Relaxed surfaces of ClCdS3ZnHgH (P21/m)

Miller indices refer to the conventional cell with roughly a = 4.0 Å, b = 4.0 Å, c = 21.7 Å, beta = 91.2°. A slab's termination, or an adsorbate's site, needn't be the most stable one. Unless it was free, the lattice is the bulk crystal's, which may come from another functional.

A (001) slab (2 Cd, 2 Cl, 2 H, 2 Hg, 6 S and 2 Zn atoms), relaxed in r2SCAN+rVV10:
16
Lattice="3.9625 0 0 0 3.9834 0 0 0 34.6144" pbc="T T F"
H 3.454 2.988 6.953
S 0.719 2.988 7.509
Hg 0.306 0.996 9.074
S 2.364 0.996 10.673
Zn 2.41 2.988 11.915
S 0.428 2.988 13.175
Cd 0.423 0.996 14.71
Cl 2.404 0.996 16.201
Cl 0.419 2.988 18.413
Cd 2.4 2.988 19.905
S 2.396 0.996 21.439
Zn 0.414 0.996 22.7
S 0.46 2.988 23.941
Hg 2.517 2.988 25.541
S 2.105 0.996 27.105
H 3.332 0.996 27.661

A (001) slab (2 Cd, 2 Cl, 2 H, 2 Hg, 6 S and 2 Zn atoms), relaxed in r2SCAN+rVV10:
16
Lattice="3.9625 0 0 0 3.9834 0 0 0 34.2055" pbc="T T F"
Cl 1.148 2.988 7.02
Cd 3.129 2.988 8.524
S 3.125 0.996 10.06
Zn 1.14 0.996 11.322
S 1.19 2.988 12.563
Hg 3.242 2.988 14.163
S 2.856 0.996 15.726
H 0.138 0.996 16.249
H 3.255 2.988 17.957
S 0.537 2.988 18.479
Hg 0.151 0.996 20.042
S 2.203 0.996 21.642
Zn 2.253 2.988 22.883
S 0.268 2.988 24.145
Cd 0.264 0.996 25.681
Cl 2.245 0.996 27.186

A (001) slab (4 Cd, 4 Cl, 4 H, 4 Hg, 12 S and 4 Zn atoms), relaxed in r2SCAN+rVV10 with the first 18 atoms held:
32
Lattice="3.9625 0 0 0 3.9834 0 0 0 56.228" pbc="T T F"
H 0.136 0.996 16.209
H 3.257 2.988 17.997
S 0.573 2.988 18.413
Hg 0.383 0.996 19.97
S 2.388 0.996 21.531
Zn 2.405 2.988 22.772
S 0.422 2.988 24.029
Cd 0.421 0.996 25.543
Cl 2.402 0.996 27.015
Cl 0.421 2.988 29.213
Cd 2.403 2.988 30.685
S 2.401 0.996 32.199
Zn 0.419 0.996 33.456
S 0.436 2.988 34.697
Hg 2.44 2.988 36.258
S 2.251 0.996 37.815
H 3.529 0.996 38.231
H 2.688 2.988 40.019
Cl 1.131 2.988 6.989
Cd 3.112 2.988 8.493
S 3.105 0.996 10.03
Zn 1.121 0.996 11.291
S 1.168 2.988 12.533
Hg 3.217 2.988 14.133
S 2.85 0.996 15.698
S 3.937 2.988 40.53
Hg 3.569 0.996 42.095
S 1.655 0.996 43.695
Zn 1.703 2.988 44.937
S 3.681 2.988 46.198
Cd 3.674 0.996 47.735
Cl 1.693 0.996 49.239
